Relaxed structures: Al0.4375Ga0.5625As/AlAs on In0.375Al0.625As(001)

Each layer is strained to the substrate's lattice, and an alloy is one quasirandom cell.

Bulk Al0.4375Ga0.5625As, strained in its (001) plane (7 Al, 16 As and 9 Ga atoms), relaxed in r2SCAN+rVV10:
32
Lattice="8.235 0 0 0 8.235 0 0 0 10.9981" pbc="T T T"
Al 0 4.118 0.685
Ga 4.119 4.118 0.689
Al 0 8.234 0.685
Ga 4.118 8.234 0.689
As 2.058 0 2.063
As 6.177 0 2.061
As 2.059 4.118 2.061
As 6.177 4.118 2.06
Al 2.061 2.061 3.437
Ga 6.174 2.06 3.438
Ga 2.06 6.175 3.437
Ga 6.174 6.175 3.437
As 0 2.058 4.811
As 4.118 2.059 4.81
As -0.001 6.177 4.813
As 4.118 6.176 4.812
Al -0.001 0 6.187
Ga 4.119 0 6.186
Ga 4.119 4.118 6.186
Ga 8.234 4.118 6.186
As 2.059 0 7.563
As 6.176 0 7.562
As 2.06 4.117 7.567
As 6.175 4.117 7.565
Al 2.059 2.058 8.936
Al 6.177 2.057 8.939
Al 2.058 6.178 8.933
Ga 6.175 6.176 8.936
As 0.001 2.059 10.311
As 4.117 2.06 10.306
As 0 6.176 10.312
As 4.117 6.175 10.307

A superlattice of the two layers (34 Al, 48 As and 14 Ga atoms), relaxed in r2SCAN:
96
Lattice="8.235 0 0 0 8.235 0 0 0 33.0136" pbc="T T T"
Al 0.001 4.119 0.68
Ga 4.117 4.119 0.683
Al 0.001 8.233 0.681
Ga 4.117 8.234 0.684
As 2.057 0.002 2.06
As 6.178 0 2.056
As 2.058 4.116 2.058
As 6.177 4.117 2.055
Al 2.061 2.061 3.435
Ga 6.174 2.06 3.436
Ga 2.061 6.175 3.434
Ga 6.174 6.175 3.435
As 0.001 2.057 4.81
As 4.117 2.059 4.809
As 0 6.177 4.813
As 4.117 6.176 4.811
Ga 4.119 0 6.187
Al 8.234 0 6.187
Ga 4.119 4.118 6.187
Ga 8.234 4.118 6.186
As 2.058 0.001 7.565
As 6.177 0 7.563
As 2.06 4.117 7.569
As 6.176 4.116 7.567
Al 2.059 2.058 8.937
Al 6.176 2.057 8.941
Al 2.058 6.177 8.934
Ga 6.174 6.176 8.938
As 0.001 2.059 10.312
As 4.117 2.06 10.307
As 0.001 6.176 10.313
As 4.116 6.175 10.31
Al 0 4.119 11.683
Ga 4.118 4.119 11.691
Al 0 8.234 11.684
Ga 4.118 8.234 11.691
As 2.056 0.001 13.062
As 6.178 0 13.06
As 2.056 4.117 13.062
As 6.178 4.118 13.06
Al 2.062 2.059 14.438
Ga 6.173 2.059 14.441
Ga 2.061 6.176 14.439
Ga 6.173 6.176 14.44
As 0.003 2.059 15.816
As 4.116 2.059 15.82
As 0 6.176 15.822
As 4.117 6.176 15.824
Al 4.119 0.001 17.191
Al 8.234 0.001 17.189
Al 4.119 4.116 17.191
Al 8.234 4.116 17.19
As 2.059 0 18.563
As 2.059 4.117 18.563
As 6.177 4.118 18.565
As 6.177 8.234 18.565
Al 2.059 2.059 19.939
Al 6.176 2.059 19.939
Al 2.059 6.176 19.939
Al 6.176 6.176 19.94
As 0 2.059 21.315
As 4.118 2.059 21.315
As 0 6.176 21.315
As 4.117 6.176 21.315
Al 0 0 22.691
Al 4.117 0 22.691
Al 0 4.118 22.691
Al 4.117 4.118 22.691
As 2.059 0 24.066
As 6.176 0 24.066
As 2.059 4.117 24.066
As 6.176 4.117 24.066
Al 2.059 2.059 25.442
Al 6.176 2.059 25.442
Al 2.059 6.176 25.442
Al 6.176 6.176 25.442
As 0 2.059 26.818
As 4.117 2.059 26.818
As 0 6.176 26.818
As 4.117 6.176 26.818
Al 0 0 28.194
Al 4.117 0 28.193
Al 0 4.117 28.194
Al 4.117 4.117 28.193
As 2.06 0 29.57
As 6.175 0 29.569
As 2.06 4.117 29.57
As 6.175 4.117 29.569
Al 2.057 2.059 30.945
Al 6.178 2.059 30.945
Al 2.057 6.176 30.945
Al 6.178 6.176 30.944
As 0 2.059 32.322
As 4.117 2.059 32.314
As 4.118 6.176 32.313
As 8.234 6.176 32.32
